Relaxed surfaces of Ni5GaTe2 (I4/mmm)

Miller indices refer to the conventional cell with roughly a = 3.7 Å, c = 19.7 Å. A slab's termination, or an adsorbate's site, needn't be the most stable one. Unless it was free, the lattice is the bulk crystal's, which may come from another functional.

A (001) slab (2 Ga, 10 Ni and 4 Te atoms), relaxed in r2SCAN:
16
Lattice="3.6733 0 0 0 3.6733 0 0 0 30.8889" pbc="T T F"
Te 0 0 7.127
Ni 1.837 0 8.801
Ni 0 1.837 8.801
Ni 0 0 10.463
Ga 1.837 1.837 10.465
Ni 1.837 0 12.123
Ni 0 1.837 12.123
Te 0 0 13.796
Te 1.837 1.837 17.093
Ni 1.837 0 18.765
Ni 0 1.837 18.765
Ga 0 0 20.424
Ni 1.837 1.837 20.426
Ni 1.837 0 22.087
Ni 0 1.837 22.087
Te 1.837 1.837 23.762
